Relaxed surfaces of Zr5Sb3Co (P63/mcm)

Miller indices refer to the conventional cell with roughly a = 8.5 Å, c = 5.7 Å. A slab's termination, or an adsorbate's site, needn't be the most stable one. Unless it was free, the lattice is the bulk crystal's, which may come from another functional.

A (10-10) slab (4 Co, 12 Sb and 20 Zr atoms), relaxed in PBEsol:
36
Lattice="5.7109 0 0 0 8.5377 0 0 0 28.1868" pbc="T T F"
Sb 1.428 2.492 7.38
Sb 4.283 6.046 7.38
Zr 0 0 8.058
Zr 2.855 0 8.058
Zr 4.283 3.264 8.549
Zr 1.428 5.273 8.549
Co 0 4.269 10.343
Co 2.855 4.269 10.343
Sb 4.283 0.959 10.425
Zr 1.428 2.12 10.373
Zr 4.283 6.418 10.373
Sb 1.428 7.579 10.425
Zr 4.283 3.207 12.264
Zr 1.428 5.331 12.264
Zr 0 0 12.874
Zr 2.855 0 12.874
Sb 1.428 2.592 13.281
Sb 4.283 5.946 13.281
Sb 4.283 1.677 14.906
Sb 1.428 6.861 14.906
Zr 0 4.269 15.313
Zr 2.855 4.269 15.313
Zr 1.428 1.062 15.923
Zr 4.283 7.476 15.923
Co 0 0 17.844
Co 2.855 0 17.844
Zr 4.283 2.149 17.814
Sb 1.428 3.31 17.762
Sb 4.283 5.227 17.762
Zr 1.428 6.389 17.814
Zr 1.428 1.005 19.638
Zr 4.283 7.533 19.638
Zr 0 4.269 20.128
Zr 2.855 4.269 20.128
Sb 4.283 1.777 20.807
Sb 1.428 6.761 20.807

A (11-20) slab (6 Co, 18 Sb and 30 Zr atoms), relaxed in PBEsol:
54
Lattice="5.7109 0 0 0 14.7878 0 0 0 27.812" pbc="T T F"
Zr 4.283 0 7.735
Sb 4.283 2.974 7.909
Sb 4.283 11.814 7.909
Zr 1.428 1.849 8.652
Sb 4.283 7.394 8.696
Zr 1.428 12.939 8.652
Co 0.007 0 9.604
Co 2.849 0 9.604
Zr 2.882 4.91 9.666
Zr 5.685 4.91 9.666
Zr 2.882 9.878 9.666
Zr 5.685 9.878 9.666
Sb 1.428 7.394 10.43
Zr 4.283 1.874 10.741
Zr 4.283 12.914 10.741
Sb 1.428 2.902 11.314
Sb 1.428 11.885 11.314
Zr 1.428 0 11.798
Zr 4.283 7.394 11.783
Sb 4.283 4.507 12.252
Sb 4.283 10.281 12.252
Zr 1.428 5.578 12.803
Zr 1.428 9.21 12.803
Sb 4.283 0 12.995
Zr 0 2.465 13.906
Zr 2.855 2.465 13.906
Co 0 7.394 13.906
Co 2.855 7.394 13.906
Zr 0 12.322 13.906
Zr 2.855 12.322 13.906
Sb 1.428 0 14.817
Zr 4.283 5.578 15.009
Zr 4.283 9.21 15.009
Sb 1.428 4.507 15.561
Sb 1.428 10.281 15.561
Zr 4.283 0 16.014
Zr 1.428 7.394 16.029
Sb 4.283 2.902 16.498
Sb 4.283 11.885 16.498
Zr 1.428 1.874 17.071
Zr 1.428 12.914 17.071
Sb 4.283 7.394 17.382
Zr 0.026 4.91 18.146
Zr 2.829 4.91 18.146
Zr 0.026 9.878 18.146
Zr 2.829 9.878 18.146
Co 2.862 0 18.208
Co 5.704 0 18.208
Sb 1.428 7.394 19.116
Zr 4.283 1.849 19.16
Zr 4.283 12.939 19.16
Sb 1.428 2.974 19.903
Sb 1.428 11.814 19.903
Zr 1.428 0 20.077

A (0001) slab (8 Co, 24 Sb and 40 Zr atoms), relaxed in PBEsol:
72
Lattice="8.5377 0 0 0 14.7878 0 0 0 26.4219" pbc="T T F"
Zr 4.261 2.488 7.642
Zr 0.007 9.836 7.634
Co 4.273 7.393 7.953
Sb 5.928 10.366 8.64
Sb 1.634 2.926 8.695
Sb 6.026 4.476 8.656
Sb 0.91 7.337 8.665
Sb 1.706 11.902 8.678
Sb 5.149 14.749 8.669
Zr 2.079 0.046 9.149
Zr 3.265 5.5 9.114
Zr 6.411 7.452 9.117
Zr 3.164 9.224 9.111
Zr 7.445 1.777 9.159
Zr 7.523 12.967 9.155
Zr 0.002 4.927 10.182
Zr 4.268 12.326 10.174
Zr 4.269 2.452 10.347
Zr 0.001 9.871 10.345
Co 8.534 -0.001 10.451
Co 4.274 7.393 10.47
Zr 6.379 0.021 11.803
Zr 1.095 1.853 11.807
Sb 6.875 2.952 11.767
Sb 2.552 4.482 11.779
Zr 5.327 5.532 11.818
Zr 2.138 7.417 11.821
Sb 7.664 7.365 11.78
Zr 5.356 9.236 11.817
Sb 2.607 10.342 11.775
Sb 6.808 11.871 11.764
Zr 1.051 12.912 11.808
Sb 3.376 14.747 11.761
Co 8.531 0.002 13.209
Zr 4.265 2.461 13.207
Zr 0.004 4.933 13.214
Co 4.275 7.392 13.213
Zr 0.004 9.861 13.209
Zr 4.265 12.32 13.213
Sb 5.142 0.029 14.641
Zr 7.48 1.862 14.604
Sb 1.717 2.912 14.643
Zr 3.174 5.541 14.615
Zr 6.428 7.373 14.618
Zr 3.218 9.269 14.614
Sb 1.662 11.839 14.647
Zr 7.451 12.946 14.605
Zr 2.131 14.765 14.601
Sb 5.932 4.442 14.655
Sb 0.893 7.435 14.661
Sb 5.998 10.311 14.658
Co 8.533 0 15.952
Co 4.273 7.395 15.971
Zr 0 4.942 16.075
Zr 4.268 12.31 16.077
Zr 4.267 2.467 16.24
Zr 0 9.856 16.248
Zr 1.004 1.894 17.308
Zr 5.362 5.616 17.263
Zr 2.19 7.348 17.272
Zr 5.284 9.215 17.267
Zr 1.105 12.958 17.311
Zr 6.396 14.729 17.305
Sb 2.635 4.468 17.726
Sb 2.563 10.279 17.744
Sb 3.359 0.057 17.757
Sb 6.78 2.918 17.765
Sb 7.658 7.432 17.753
Sb 6.878 11.816 17.782
Co 8.534 0.001 18.469
Zr 0.008 4.905 18.78
Zr 4.262 12.345 18.788

A (21-30) slab (8 Co, 24 Sb and 40 Zr atoms), relaxed in PBEsol:
72
Lattice="5.7109 0 0 0 22.5887 0 0 0 27.7629" pbc="T T F"
Sb 4.283 18.776 7.439
Zr 4.283 15.794 7.826
Zr 1.428 17.784 8.406
Sb 4.283 12.898 8.536
Zr 0 20.926 8.901
Zr 2.855 20.926 8.901
Sb 1.428 0.908 9.066
Zr 1.428 14.147 9.053
Co 0.01 16.141 9.655
Co 2.846 16.141 9.655
Sb 4.283 8.686 10.172
Sb 4.283 4.228 10.269
Zr 4.283 1.252 10.37
Zr 4.283 18.2 10.431
Zr 2.882 11.307 10.614
Zr 5.684 11.307 10.614
Sb 1.428 19.274 10.855
Zr 1.428 3.181 11.06
Zr 4.283 14.502 11.112
Sb 4.283 21.083 11.461
Zr 2.885 6.456 11.589
Zr 5.681 6.456 11.589
Zr 1.428 16.52 11.824
Zr 1.428 22.183 11.788
Sb 1.428 9.025 11.869
Sb 1.428 13.578 11.858
Co 2.858 1.626 12.403
Co 5.708 1.626 12.403
Sb 4.283 16.772 12.981
Sb 4.283 12.188 13.078
Zr 4.283 3.602 13.237
Zr 4.283 9.272 13.219
Sb 1.428 4.765 13.547
Zr 2.858 19.368 13.455
Zr 5.709 19.368 13.455
Zr 1.428 11.225 13.821
Zr 4.283 0.07 13.942
Sb 4.283 6.529 14.216
Zr 0.002 14.515 14.308
Zr 2.853 14.515 14.308
Zr 1.428 2.023 14.544
Zr 1.428 7.693 14.526
Sb 1.428 21.695 14.685
Sb 1.428 17.111 14.782
Co 0.003 9.668 15.359
Co 2.853 9.668 15.359
Sb 4.283 2.269 15.894
Zr 4.283 17.363 15.939
Sb 4.283 20.305 15.905
Zr 4.283 11.701 15.975
Zr 0.03 4.838 16.174
Zr 2.826 4.838 16.174
Sb 1.428 12.8 16.302
Zr 4.283 8.114 16.703
Zr 1.428 19.382 16.651
Sb 4.283 14.609 16.908
Zr 0.027 22.577 17.149
Zr 2.829 22.577 17.149
Zr 1.428 15.683 17.331
Zr 1.428 10.043 17.393
Sb 1.428 7.067 17.494
Sb 1.428 2.608 17.591
Co 2.865 17.742 18.108
Co 5.701 17.742 18.108
Sb 4.283 10.386 18.697
Zr 4.283 19.736 18.71
Zr 0 12.957 18.862
Zr 2.856 12.957 18.862
Sb 1.428 20.985 19.227
Zr 4.283 16.099 19.357
Zr 1.428 18.089 19.937
Sb 1.428 15.107 20.324
